Relaxed structures from a DFT study of the L12 Al3Sc(111) / C11b WSi2(110) junction

They can include metastable forms and reference structures, such as a clean host or a free molecule. Learned potentials proposed many of the starting structures, and made any amorphous part.

The stack (Al60Sc20Si70W35), relaxed in r2SCAN under constraints:
185
Lattice="11.7826 0 0 -5.917 10.1712 0 0 0 34" pbc="T T F"
Al 1.47 0.849 6.5
Al 4.415 0.849 6.5
Al 7.361 0.849 6.5
Al 10.307 0.849 6.5
Sc -0.009 3.392 6.5
Al 2.936 3.392 6.5
Sc 5.882 3.392 6.5
Al 8.827 3.392 6.5
Al -1.489 5.935 6.5
Al 1.457 5.935 6.5
Al 4.403 5.935 6.5
Al 7.348 5.935 6.5
Sc -2.968 8.478 6.5
Al -0.022 8.478 6.5
Sc 2.923 8.478 6.5
Al 5.869 8.478 6.5
Al -0.005 1.697 8.843
Sc 2.941 1.697 8.843
Al 5.886 1.697 8.843
Sc 8.832 1.697 8.843
Al -1.484 4.239 8.843
Al 1.461 4.239 8.843
Al 4.407 4.239 8.843
Al 7.353 4.239 8.843
Al -2.963 6.782 8.843
Sc -0.018 6.782 8.843
Al 2.928 6.782 8.843
Sc 5.873 6.782 8.843
Al -4.443 9.325 8.843
Al -1.497 9.325 8.843
Al 1.449 9.325 8.843
Al 4.394 9.325 8.843
Sc 5.892 0.007 11.238
Al 8.829 0.008 11.213
Al 1.462 2.538 11.173
Al 4.42 2.548 11.2
Al 7.364 2.541 11.21
Al 10.289 2.532 11.2
Sc -2.948 5.077 11.245
Al -0.011 5.082 11.173
Sc 2.936 5.089 11.198
Al 5.886 5.098 11.219
Al -1.49 7.626 11.204
Al 1.453 7.63 11.194
Al 4.405 7.626 11.202
Al 7.345 7.624 11.214
Al -2.973 10.162 11.193
Sc 5.849 10.164 11.235
Al 1.439 0.832 13.512
Al 4.398 0.839 13.547
Sc 0.027 3.389 13.515
Al 2.921 3.41 13.507
Al -1.45 5.934 13.541
Al 1.508 5.941 13.509
Al -0.015 8.495 13.549
Al 7.355 0.836 13.606
Al 10.274 0.86 13.571
Sc 5.85 3.396 13.591
Al 8.835 3.369 13.603
Al 4.413 5.945 13.557
Al 7.363 5.926 13.565
Sc -2.948 8.49 13.593
Sc 2.945 8.481 13.568
Al 5.896 8.459 13.602
Sc 2.788 1.704 15.79
Al 7.443 4.271 15.831
Sc 0.112 6.749 15.799
Al -0.067 1.574 15.866
Al 5.643 1.691 15.938
Al -1.362 4.16 15.911
Al 4.235 4.303 15.899
Al -2.748 6.754 15.927
Al 2.959 6.862 15.866
Sc 8.738 1.719 16.006
Al 1.442 4.228 16.05
Sc 5.947 6.724 15.973
Al -4.448 9.278 15.953
Al 1.403 9.353 15.959
Al -1.514 9.312 16.098
Al 4.386 9.316 16.083
Si 1.434 0.831 18.123
Si 1.402 7.633 18.138
Si 0.501 5.257 18.242
W 3.138 5.639 18.235
Si 10.696 0.398 18.29
W 4.007 1.276 18.336
Si 6.557 1.793 18.255
W -0.295 2.807 18.284
Si 2.33 3.187 18.25
Si 4.846 3.698 18.324
Si -2 4.749 18.326
Si -3.697 6.665 18.254
Si 3.924 8.066 18.303
Si -0.188 9.55 18.339
W -1.161 7.173 18.353
W 6.407 8.598 18.386
Si -2.874 9.077 18.35
W 2.299 10.031 18.416
Si 9 2.298 18.528
W 7.317 4.227 18.454
Si 5.626 6.15 18.501
Si 3.542 0.111 20.58
W 6.072 0.595 20.635
Si 8.589 1.067 20.646
Si -0.661 1.58 20.571
W 1.851 2.056 20.568
Si 4.376 2.515 20.586
Si 6.889 3.008 20.617
W 9.432 3.514 20.646
Si 0.164 3.993 20.559
Si 2.681 4.467 20.553
W 5.192 4.945 20.629
Si 7.74 5.448 20.614
Si -1.53 5.942 20.589
W 1 6.402 20.567
Si 3.506 6.878 20.571
Si 6.04 7.39 20.631
W -3.229 7.865 20.627
Si -0.695 8.349 20.584
Si 1.835 8.818 20.578
W 4.356 9.311 20.613
Si -4.907 9.81 20.566
Si 10.694 0.353 22.877
Si 1.435 0.849 22.873
W 3.952 1.325 22.885
Si 6.478 1.801 22.895
Si 9.008 2.299 22.895
W -0.252 2.78 22.882
Si 2.263 3.256 22.856
Si 4.787 3.744 22.894
W 7.314 4.232 22.897
Si -1.94 4.718 22.898
Si 0.585 5.205 22.859
W 3.101 5.681 22.88
Si 5.623 6.163 22.892
Si -3.63 6.661 22.894
W -1.104 7.138 22.883
Si 1.414 7.611 22.875
Si 3.938 8.108 22.875
W 6.462 8.596 22.894
Si -2.8 9.073 22.877
Si -0.27 9.56 22.878
W 2.252 10.035 22.898
Si 3.543 0.123 25.164
W 6.064 0.6 25.164
Si 8.585 1.077 25.164
Si -0.669 1.576 25.164
W 1.852 2.053 25.164
Si 4.373 2.53 25.164
Si 6.902 3.029 25.164
W 9.423 3.506 25.164
Si 0.161 3.983 25.164
Si 2.69 4.482 25.164
W 5.211 4.959 25.164
Si 7.732 5.436 25.164
Si -1.522 5.935 25.164
W 0.999 6.412 25.164
Si 3.52 6.889 25.164
Si 6.049 7.388 25.164
W -3.212 7.865 25.164
Si -0.691 8.342 25.164
Si 1.837 8.841 25.164
W 4.358 9.318 25.164
Si -4.903 9.795 25.164
Si 10.691 0.35 27.447
Si 1.437 0.849 27.447
W 3.958 1.326 27.447
Si 6.479 1.803 27.447
Si 9.007 2.302 27.447
W -0.254 2.779 27.447
Si 2.267 3.256 27.447
Si 4.796 3.755 27.447
W 7.317 4.232 27.447
Si -1.945 4.709 27.447
Si 0.584 5.208 27.447
W 3.105 5.685 27.447
Si 5.626 6.162 27.447
Si -3.628 6.661 27.447
W -1.107 7.138 27.447
Si 1.415 7.615 27.447
Si 3.943 8.114 27.447
W 6.464 8.591 27.447
Si -2.797 9.068 27.447
Si -0.269 9.567 27.447
W 2.252 10.044 27.447

The stack (Al60Sc20Si70W35), relaxed in r2SCAN under constraints:
185
Lattice="11.7826 0 0 -5.917 10.1712 0 0 0 34" pbc="T T F"
Al 1.47 0.849 6.5
Al 4.415 0.849 6.5
Al 7.361 0.849 6.5
Al 10.307 0.849 6.5
Sc -0.009 3.392 6.5
Al 2.936 3.392 6.5
Sc 5.882 3.392 6.5
Al 8.827 3.392 6.5
Al -1.489 5.935 6.5
Al 1.457 5.935 6.5
Al 4.403 5.935 6.5
Al 7.348 5.935 6.5
Sc -2.968 8.478 6.5
Al -0.022 8.478 6.5
Sc 2.923 8.478 6.5
Al 5.869 8.478 6.5
Al -0.005 1.697 8.843
Sc 2.941 1.697 8.843
Al 5.886 1.697 8.843
Sc 8.832 1.697 8.843
Al -1.484 4.239 8.843
Al 1.461 4.239 8.843
Al 4.407 4.239 8.843
Al 7.353 4.239 8.843
Al -2.963 6.782 8.843
Sc -0.018 6.782 8.843
Al 2.928 6.782 8.843
Sc 5.873 6.782 8.843
Al -4.443 9.325 8.843
Al -1.497 9.325 8.843
Al 1.449 9.325 8.843
Al 4.394 9.325 8.843
Sc 0.021 0.003 11.212
Al 8.846 0.004 11.181
Al -1.478 2.547 11.201
Al 1.475 2.541 11.197
Al 4.408 2.537 11.195
Al 7.348 2.544 11.198
Al -0.011 5.087 11.204
Sc 2.932 5.092 11.223
Al 5.868 5.086 11.191
Sc 8.815 5.088 11.235
Al -4.425 7.624 11.209
Al -1.486 7.612 11.218
Al 1.461 7.627 11.201
Al 4.416 7.636 11.182
Al -2.955 10.137 11.21
Sc -0.017 10.154 11.24
Al 4.43 0.799 13.54
Al 7.377 0.875 13.528
Al 10.355 0.877 13.512
Al 4.386 5.969 13.522
Sc 2.979 8.527 13.532
Al 5.901 8.507 13.533
Al 1.511 0.824 13.578
Sc 0.023 3.382 13.566
Al 2.932 3.406 13.55
Sc 5.814 3.394 13.568
Al 8.799 3.42 13.565
Al -1.472 5.872 13.566
Al 1.485 5.939 13.579
Al 7.3 5.903 13.566
Sc -2.943 8.384 13.641
Al 0.009 8.446 13.604
Sc 3.094 1.696 15.828
Sc 8.871 1.687 15.776
Sc 5.751 6.887 15.836
Al 5.949 1.575 15.921
Al 0.113 1.698 15.879
Al -1.426 4.11 15.919
Sc -0.022 6.704 15.888
Al 2.83 6.922 15.942
Al -1.304 9.326 15.936
Al 4.476 9.51 15.886
Al 1.463 4.215 15.975
Al 4.23 4.325 15.954
Al 1.511 9.337 15.961
Al 7.026 4.071 16.068
Al -3.099 6.298 16.073
Al -4.191 9.399 16.062
Si 4.542 1.808 18.148
Si 8.682 0.303 18.155
Si 1.896 1.3 18.226
Si 9.546 2.789 18.152
Si 1.16 5.648 18.185
Si 3.714 6.119 18.223
Si 4.485 8.475 18.207
W 11.179 0.787 18.272
W 7.06 2.295 18.332
Si 0.261 3.242 18.281
W 2.812 3.71 18.303
Si 5.376 4.216 18.306
W -1.408 5.238 18.331
Si -0.638 7.671 18.292
W 1.919 8.051 18.328
Si 0.246 10.036 18.266
Si 7.911 4.713 18.363
Si -3.111 7.182 18.398
Si -4.852 9.007 18.383
W -2.304 9.588 18.374
W 6.211 6.6 18.487
Si 4.074 0.596 20.536
Si 6.606 1.065 20.546
Si -0.152 2.031 20.538
Si 2.389 2.516 20.532
Si -1.822 3.971 20.536
Si 3.221 4.93 20.537
Si 1.534 6.87 20.534
Si 2.37 9.298 20.525
Si 4.875 9.778 20.539
W 1.531 0.111 20.59
W 9.126 1.548 20.576
W 4.914 2.992 20.59
Si 7.442 3.481 20.57
W 0.696 4.454 20.56
Si 5.746 5.405 20.616
W 8.291 5.916 20.639
Si -0.976 6.402 20.561
W 4.052 7.354 20.589
Si 6.578 7.851 20.632
Si -2.679 8.351 20.609
W -0.155 8.817 20.585
Si 8.707 0.34 22.832
Si 1.969 1.31 22.848
Si 4.494 1.795 22.846
Si 9.542 2.754 22.835
Si 0.282 3.248 22.835
Si 1.116 5.662 22.841
Si 3.638 6.151 22.844
Si -0.564 7.609 22.849
Si 4.469 8.569 22.844
Si 0.266 10.023 22.848
W 11.229 0.823 22.858
W 7.018 2.272 22.862
W 2.803 3.728 22.857
Si 5.325 4.202 22.856
Si 7.859 4.695 22.866
W -1.401 5.18 22.866
W 6.162 6.633 22.878
Si -3.09 7.118 22.871
W 1.952 8.087 22.858
Si -4.785 9.069 22.864
W -2.258 9.548 22.869
W 1.555 0.096 25.134
Si 4.076 0.573 25.134
Si 6.604 1.072 25.134
W 9.126 1.549 25.134
Si -0.136 2.026 25.134
Si 2.393 2.525 25.134
W 4.914 3.002 25.134
Si 7.435 3.479 25.134
Si -1.819 3.978 25.134
W 0.702 4.455 25.134
Si 3.223 4.932 25.134
Si 5.752 5.431 25.134
W 8.273 5.908 25.134
Si -0.989 6.385 25.134
Si 1.54 6.884 25.134
W 4.061 7.361 25.134
Si 6.582 7.838 25.134
Si -2.672 8.337 25.134
W -0.151 8.814 25.134
Si 2.371 9.291 25.134
Si 4.899 9.79 25.134
Si 8.71 0.345 27.418
W 11.231 0.822 27.418
Si 1.97 1.299 27.418
Si 4.499 1.798 27.418
W 7.02 2.275 27.418
Si 9.541 2.752 27.418
Si 0.287 3.251 27.418
W 2.808 3.728 27.418
Si 5.329 4.205 27.418
Si 7.858 4.704 27.418
W -1.404 5.181 27.418
Si 1.117 5.658 27.418
Si 3.646 6.157 27.418
W 6.167 6.634 27.418
Si -3.094 7.111 27.418
Si -0.566 7.61 27.418
W 1.955 8.087 27.418
Si 4.476 8.564 27.418
Si -4.778 9.063 27.418
W -2.256 9.54 27.418
Si 0.265 10.017 27.418

The stack (Al60Sc20Si70W35), relaxed in r2SCAN under constraints:
185
Lattice="11.7826 0 0 -5.917 10.1712 0 0 0 34" pbc="T T F"
Al 1.47 0.849 6.5
Al 4.415 0.849 6.5
Al 7.361 0.849 6.5
Al 10.307 0.849 6.5
Sc -0.009 3.392 6.5
Al 2.936 3.392 6.5
Sc 5.882 3.392 6.5
Al 8.827 3.392 6.5
Al -1.489 5.935 6.5
Al 1.457 5.935 6.5
Al 4.403 5.935 6.5
Al 7.348 5.935 6.5
Sc -2.968 8.478 6.5
Al -0.022 8.478 6.5
Sc 2.923 8.478 6.5
Al 5.869 8.478 6.5
Al -0.005 1.697 8.843
Sc 2.941 1.697 8.843
Al 5.886 1.697 8.843
Sc 8.832 1.697 8.843
Al -1.484 4.239 8.843
Al 1.461 4.239 8.843
Al 4.407 4.239 8.843
Al 7.353 4.239 8.843
Al -2.963 6.782 8.843
Sc -0.018 6.782 8.843
Al 2.928 6.782 8.843
Sc 5.873 6.782 8.843
Al -4.443 9.325 8.843
Al -1.497 9.325 8.843
Al 1.449 9.325 8.843
Al 4.394 9.325 8.843
Sc 5.889 0.016 11.246
Al 8.834 0.008 11.203
Sc 11.779 -0.001 11.238
Al 1.464 2.544 11.191
Al 4.409 2.546 11.17
Al 7.374 2.538 11.193
Al 10.304 2.536 11.209
Sc -2.945 5.08 11.233
Al -0.016 5.088 11.196
Sc 2.93 5.09 11.193
Al 5.888 5.087 11.167
Al -4.429 7.632 11.192
Al -1.491 7.633 11.213
Al 1.438 7.631 11.213
Al 4.398 7.632 11.195
Al -2.974 10.17 11.204
Al 4.391 0.884 13.543
Al 2.903 3.434 13.506
Sc 5.864 3.426 13.496
Al 1.441 5.934 13.541
Al 4.399 5.908 13.502
Al 7.376 5.914 13.507
Al 5.882 8.458 13.545
Al 1.451 0.839 13.559
Al 10.317 0.849 13.586
Al 7.378 0.867 13.589
Sc -0.025 3.398 13.569
Al 8.84 3.358 13.558
Al -1.486 5.963 13.592
Sc 2.938 8.444 13.57
Sc -2.992 8.484 13.603
Al -0.025 8.505 13.574
Sc 2.885 1.834 15.813
Al 1.379 4.237 15.846
Al 7.492 4.23 15.841
Sc 5.967 6.626 15.801
Al 1.406 9.374 15.806
Al 5.902 1.84 15.865
Al 2.964 6.597 15.864
Al 4.466 9.072 15.938
Al -1.533 9.559 15.929
Al -0.009 1.631 15.972
Sc 8.878 1.618 15.983
Al 4.436 4.22 16.017
Al -2.923 6.79 15.968
Sc -0.015 6.846 15.958
Al -1.476 4.238 16.06
Al -4.426 9.309 16.092
Si 1.463 2.513 18.13
Si 7.412 5.9 18.114
Si 4.029 2.926 18.224
W 2.352 4.983 18.214
Si 4.871 5.484 18.237
Si -1.009 8.742 18.239
Si 3.962 9.853 18.248
Si 0.6 0.159 18.319
W 3.19 0.5 18.324
Si 5.703 0.991 18.291
W 6.533 3.438 18.262
Si 9.01 3.931 18.283
Si -0.14 4.476 18.3
Si 3.181 7.433 18.292
W 5.691 7.921 18.319
Si -3.513 8.266 18.334
W -1.05 2.088 18.406
W -1.858 6.328 18.383
W 1.478 9.298 18.432
Si 8.195 1.531 18.505
Si 0.688 6.89 18.484
Si 3.596 1.774 20.538
Si 1.925 3.728 20.524
W 4.436 4.21 20.517
Si 6.958 4.691 20.527
Si 5.286 6.642 20.54
Si 7.81 0.33 20.645
Si 10.343 0.829 20.586
W 1.09 1.317 20.574
Si 6.116 2.266 20.562
W 8.638 2.763 20.637
Si -0.607 3.251 20.588
Si -2.298 5.169 20.582
W 0.245 5.654 20.622
Si 2.762 6.151 20.554
W -3.989 7.104 20.577
Si -1.461 7.59 20.581
Si 1.068 8.086 20.639
W 3.593 8.577 20.61
Si 6.113 9.056 20.56
Si -3.148 9.534 20.562
W -0.631 10.008 20.615
Si 4.023 3.005 22.842
Si 4.857 5.413 22.841
Si -3.569 8.32 22.849
Si 0.669 0.099 22.851
W 3.183 0.58 22.863
Si 5.703 1.058 22.858
Si 8.235 1.554 22.879
W -1.021 2.032 22.873
Si 1.502 2.511 22.85
W 6.538 3.487 22.856
Si 9.067 3.969 22.881
Si -0.184 4.45 22.879
W 2.343 4.932 22.856
Si 7.38 5.907 22.854
W -1.878 6.386 22.871
Si 0.648 6.864 22.878
Si 3.178 7.359 22.855
W 5.698 7.839 22.86
Si -1.045 8.815 22.87
W 1.483 9.293 22.889
Si 4.011 9.775 22.871
Si 7.816 0.327 25.141
Si 10.344 0.826 25.141
W 1.083 1.303 25.141
Si 3.604 1.78 25.141
Si 6.132 2.279 25.141
W 8.654 2.756 25.141
Si -0.608 3.233 25.141
Si 1.921 3.732 25.141
W 4.442 4.209 25.141
Si 6.963 4.686 25.141
Si -2.291 5.185 25.141
W 0.23 5.662 25.141
Si 2.751 6.139 25.141
Si 5.28 6.638 25.141
W -3.982 7.115 25.141
Si -1.461 7.592 25.141
Si 1.068 8.091 25.141
W 3.589 8.568 25.141
Si 6.11 9.045 25.141
Si -3.144 9.544 25.141
W -0.623 10.021 25.141
Si 0.667 0.1 27.425
W 3.189 0.577 27.425
Si 5.71 1.054 27.425
Si 8.238 1.553 27.425
W -1.023 2.03 27.425
Si 1.498 2.507 27.425
Si 4.027 3.006 27.425
W 6.548 3.483 27.425
Si 9.069 3.96 27.425
Si -0.185 4.459 27.425
W 2.336 4.936 27.425
Si 4.857 5.413 27.425
Si 7.386 5.912 27.425
W -1.876 6.389 27.425
Si 0.645 6.866 27.425
Si 3.174 7.365 27.425
W 5.695 7.842 27.425
Si -3.566 8.319 27.425
Si -1.038 8.818 27.425
W 1.483 9.295 27.425
Si 4.004 9.772 27.425

The stack (Al60Sc20Si68W34), relaxed in r2SCAN under constraints:
182
Lattice="11.7826 0 0 -5.917 10.1712 0 0 0 34" pbc="T T F"
Al 1.47 0.849 6.5
Al 4.415 0.849 6.5
Al 7.361 0.849 6.5
Al 10.307 0.849 6.5
Sc -0.009 3.392 6.5
Al 2.936 3.392 6.5
Sc 5.882 3.392 6.5
Al 8.827 3.392 6.5
Al -1.489 5.935 6.5
Al 1.457 5.935 6.5
Al 4.403 5.935 6.5
Al 7.348 5.935 6.5
Sc -2.968 8.478 6.5
Al -0.022 8.478 6.5
Sc 2.923 8.478 6.5
Al 5.869 8.478 6.5
Al -0.005 1.697 8.843
Sc 2.941 1.697 8.843
Al 5.886 1.697 8.843
Sc 8.832 1.697 8.843
Al -1.484 4.239 8.843
Al 1.461 4.239 8.843
Al 4.407 4.239 8.843
Al 7.353 4.239 8.843
Al -2.963 6.782 8.843
Sc -0.018 6.782 8.843
Al 2.928 6.782 8.843
Sc 5.873 6.782 8.843
Al -4.443 9.325 8.843
Al -1.497 9.325 8.843
Al 1.449 9.325 8.843
Al 4.394 9.325 8.843
Al 8.849 0.002 11.174
Al -1.472 2.546 11.183
Al 1.481 2.534 11.197
Al 4.396 2.541 11.196
Al 7.333 2.552 11.19
Al -0.009 5.09 11.194
Sc 2.942 5.1 11.239
Al 5.863 5.096 11.209
Sc 8.8 5.091 11.231
Al -1.497 7.618 11.203
Al 1.468 7.635 11.19
Al 4.425 7.622 11.212
Al 7.351 7.615 11.213
Sc -5.897 10.148 11.223
Al -2.965 10.144 11.206
Sc -0.027 10.165 11.228
Al 4.397 0.818 13.548
Al 7.343 0.867 13.51
Al 10.356 0.864 13.494
Sc 0.006 3.379 13.531
Al 8.793 3.42 13.549
Al -1.481 5.881 13.524
Sc 2.977 8.544 13.526
Al 1.482 0.792 13.588
Al 2.916 3.408 13.554
Sc 5.789 3.398 13.56
Al 7.287 5.909 13.629
Al 1.495 5.951 13.563
Sc -2.946 8.401 13.606
Al 5.919 8.435 13.615
Al 0.004 8.468 13.555
Al 4.381 5.967 13.664
Sc 8.856 1.647 15.741
Al 0.062 1.716 15.842
Al -1.454 4.132 15.847
Sc -0.033 6.752 15.821
Al 5.884 1.592 15.867
Sc 2.983 1.698 15.856
Al 7.17 4.05 15.926
Al 1.425 4.237 15.872
Al -2.959 6.402 15.932
Al -1.392 9.324 15.893
Al 1.408 9.37 15.874
Al 4.627 9.455 15.851
Al 2.933 7.141 15.982
Sc 5.892 6.783 16.12
Al 4.303 4.266 16.173
Al -4.282 9.29 16.255
Si 8.434 0.373 18.119
Si 9.335 2.862 18.129
Si 0.948 5.694 18.121
Si -0.928 7.755 18.149
W 10.92 0.88 18.179
Si 1.633 1.298 18.198
Si 4.37 1.99 18.182
W 6.873 2.355 18.233
Si 0.038 3.314 18.183
W 2.525 3.738 18.228
Si 7.647 4.831 18.227
W -1.657 5.322 18.213
Si 3.525 6.113 18.195
Si -3.53 7.348 18.194
W 1.681 8.112 18.242
Si 4.187 8.551 18.168
Si 0.012 10.126 18.171
W -2.472 9.725 18.27
Si 3.842 0.685 20.449
Si 6.37 1.143 20.441
Si -0.392 2.106 20.43
Si 2.141 2.581 20.44
Si 7.164 3.585 20.404
Si -2.075 4.056 20.422
Si 3.007 4.977 20.402
Si -1.234 6.495 20.423
Si 1.279 6.933 20.428
W 3.83 7.412 20.444
Si -2.953 8.452 20.41
Si 2.136 9.371 20.425
Si 4.681 9.835 20.375
W 1.292 0.185 20.51
W 8.886 1.624 20.469
W 4.68 3.079 20.509
W 0.443 4.536 20.461
Si 5.515 5.516 20.487
W 8.008 6.016 20.451
Si 6.322 7.914 20.492
W -0.392 8.889 20.477
Si 8.468 0.42 22.717
W 10.978 0.901 22.743
Si 1.722 1.381 22.715
Si 4.251 1.879 22.718
W 6.779 2.355 22.744
Si 9.291 2.836 22.717
Si 0.033 3.327 22.723
W 2.557 3.809 22.748
Si 5.086 4.29 22.736
Si 7.603 4.78 22.727
W -1.667 5.269 22.728
Si 0.867 5.736 22.719
Si 3.398 6.22 22.728
Si -3.342 7.209 22.733
Si -0.813 7.692 22.719
W 1.722 8.158 22.727
Si 4.236 8.65 22.722
Si -5.03 9.14 22.735
Si 0.023 10.101 22.729
W 5.919 6.715 22.762
W -2.502 9.622 22.753
W 1.306 0.177 25.012
Si 3.827 0.654 25.012
Si 6.355 1.152 25.012
W 8.876 1.63 25.012
Si -0.385 2.107 25.012
Si 2.144 2.605 25.012
W 4.665 3.083 25.012
Si 7.186 3.56 25.012
Si -2.068 4.058 25.012
W 0.453 4.536 25.012
Si 2.974 5.013 25.012
Si 5.503 5.512 25.012
W 8.024 5.989 25.012
Si -1.238 6.466 25.012
Si 1.291 6.965 25.012
W 3.812 7.442 25.012
Si 6.333 7.919 25.012
Si -2.921 8.418 25.012
W -0.4 8.895 25.012
Si 2.121 9.372 25.012
Si 4.65 9.871 25.012
Si 8.461 0.426 27.295
W 10.982 0.903 27.295
Si 1.721 1.38 27.295
Si 4.249 1.879 27.295
W 6.771 2.356 27.295
Si 9.292 2.833 27.295
Si 0.038 3.332 27.295
W 2.559 3.809 27.295
Si 5.08 4.286 27.295
Si 7.609 4.785 27.295
W -1.653 5.262 27.295
Si 0.868 5.739 27.295
Si 3.397 6.238 27.295
W 5.918 6.715 27.295
Si -3.344 7.192 27.295
Si -0.815 7.691 27.295
W 1.706 8.168 27.295
Si 4.227 8.645 27.295
Si -5.027 9.144 27.295
W -2.506 9.621 27.295
Si 0.016 10.098 27.295

The stack (Al60Sc20Si68W34), relaxed in r2SCAN under constraints:
182
Lattice="11.7826 0 0 -5.917 10.1712 0 0 0 34" pbc="T T F"
Al 1.47 0.849 6.5
Al 4.415 0.849 6.5
Al 7.361 0.849 6.5
Al 10.307 0.849 6.5
Sc -0.009 3.392 6.5
Al 2.936 3.392 6.5
Sc 5.882 3.392 6.5
Al 8.827 3.392 6.5
Al -1.489 5.935 6.5
Al 1.457 5.935 6.5
Al 4.403 5.935 6.5
Al 7.348 5.935 6.5
Sc -2.968 8.478 6.5
Al -0.022 8.478 6.5
Sc 2.923 8.478 6.5
Al 5.869 8.478 6.5
Al -0.005 1.697 8.843
Sc 2.941 1.697 8.843
Al 5.886 1.697 8.843
Sc 8.832 1.697 8.843
Al -1.484 4.239 8.843
Al 1.461 4.239 8.843
Al 4.407 4.239 8.843
Al 7.353 4.239 8.843
Al -2.963 6.782 8.843
Sc -0.018 6.782 8.843
Al 2.928 6.782 8.843
Sc 5.873 6.782 8.843
Al -4.443 9.325 8.843
Al -1.497 9.325 8.843
Al 1.449 9.325 8.843
Al 4.394 9.325 8.843
Al 8.843 0.006 11.184
Al 1.472 2.534 11.186
Al 4.406 2.547 11.203
Al 10.297 2.543 11.185
Al 7.333 2.552 11.199
Al -0.012 5.087 11.189
Sc 2.939 5.101 11.234
Al 5.862 5.093 11.213
Sc 8.798 5.088 11.225
Al -1.497 7.618 11.198
Al 1.468 7.639 11.193
Al 4.418 7.628 11.211
Al 7.343 7.614 11.22
Al -2.968 10.147 11.203
Sc -0.026 10.167 11.226
Sc 5.874 10.151 11.223
Al 4.398 0.821 13.54
Al 7.337 0.88 13.532
Al 10.331 0.865 13.506
Sc -0.004 3.373 13.52
Al 2.906 3.386 13.526
Al -1.484 5.891 13.517
Al 0 8.48 13.55
Sc 2.97 8.537 13.543
Al 1.464 0.787 13.558
Sc 5.831 3.421 13.595
Al 8.793 3.428 13.564
Al 1.501 5.946 13.574
Al 7.292 5.93 13.627
Al 4.402 5.978 13.626
Sc -2.947 8.408 13.589
Al 5.911 8.44 13.636
Sc 2.923 1.641 15.822
Al 0.021 1.707 15.83
Sc 8.828 1.682 15.79
Al -1.437 4.173 15.811
Sc -0.04 6.781 15.816
Al 5.848 1.644 15.869
Al 1.389 4.237 15.877
Al 4.129 4.287 15.92
Al -2.968 6.497 15.901
Al -1.422 9.338 15.887
Al 1.388 9.386 15.882
Al 4.584 9.439 15.876
Al 2.881 7.064 15.992
Sc 5.823 6.731 16.175
Al -4.289 9.189 16.231
Al 7.241 4.112 16.274
Si 8.421 0.345 18.149
Si 4.307 1.898 18.122
Si 0.876 5.696 18.12
W 10.877 0.902 18.178
Si 1.606 1.296 18.182
Si 9.268 2.849 18.237
Si -0.012 3.318 18.156
W 2.572 3.769 18.209
Si 5.312 4.359 18.187
W -1.744 5.3 18.172
Si 3.555 6.171 18.22
Si -0.977 7.732 18.154
W 1.624 8.117 18.24
Si 4.163 8.561 18.199
Si -0.024 10.104 18.191
W 6.813 2.292 18.276
Si -3.552 7.26 18.263
W -2.529 9.68 18.277
Si 5.51 5.564 20.327
Si 3.804 0.681 20.445
Si -0.434 2.122 20.435
Si 2.107 2.595 20.417
W 4.642 3.109 20.433
Si 7.173 3.612 20.391
Si -2.146 4.082 20.408
W 0.403 4.542 20.437
Si 2.948 5.01 20.444
Si -1.282 6.489 20.415
Si 1.239 6.942 20.429
Si -2.998 8.446 20.426
Si 2.088 9.376 20.437
Si 4.643 9.845 20.388
W 1.255 0.205 20.498
Si 6.33 1.145 20.466
W 8.857 1.621 20.49
W 7.989 6.031 20.525
W 3.774 7.439 20.479
Si 6.29 7.918 20.474
W -0.433 8.893 20.486
Si 8.428 0.424 22.732
W 10.943 0.913 22.745
Si 1.684 1.389 22.707
Si 4.214 1.887 22.736
W 6.734 2.364 22.744
Si 9.252 2.849 22.719
Si -0.004 3.337 22.722
W 2.524 3.814 22.739
Si 5.056 4.306 22.689
Si 7.563 4.785 22.736
W -1.689 5.271 22.741
Si 0.829 5.743 22.717
Si 3.366 6.227 22.734
Si -3.38 7.21 22.714
Si -0.854 7.694 22.723
W 1.679 8.165 22.737
Si 4.199 8.658 22.726
Si -5.068 9.145 22.734
Si -0.017 10.106 22.734
W 5.877 6.725 22.765
W -2.54 9.636 22.752
W 1.27 0.181 25.012
Si 3.791 0.659 25.012
Si 6.32 1.157 25.012
W 8.841 1.635 25.012
Si -0.42 2.112 25.012
Si 2.108 2.61 25.012
W 4.629 3.088 25.012
Si 7.15 3.565 25.012
Si -2.103 4.063 25.012
W 0.418 4.541 25.012
Si 2.939 5.018 25.012
Si 5.467 5.516 25.012
W 7.988 5.994 25.012
Si -1.273 6.471 25.012
Si 1.256 6.969 25.012
W 3.777 7.447 25.012
Si 6.298 7.924 25.012
Si -2.956 8.422 25.012
W -0.435 8.9 25.012
Si 2.086 9.377 25.012
Si 4.615 9.876 25.012
Si 8.426 0.431 27.296
W 10.947 0.908 27.296
Si 1.686 1.385 27.296
Si 4.214 1.884 27.296
W 6.735 2.361 27.296
Si 9.256 2.838 27.296
Si 0.002 3.337 27.296
W 2.523 3.814 27.296
Si 5.045 4.291 27.296
Si 7.573 4.79 27.296
W -1.688 5.267 27.296
Si 0.833 5.744 27.296
Si 3.361 6.243 27.296
W 5.883 6.72 27.296
Si -3.379 7.197 27.296
Si -0.85 7.696 27.296
W 1.671 8.173 27.296
Si 4.192 8.65 27.296
Si -5.062 9.149 27.296
W -2.541 9.626 27.296
Si -0.02 10.103 27.296
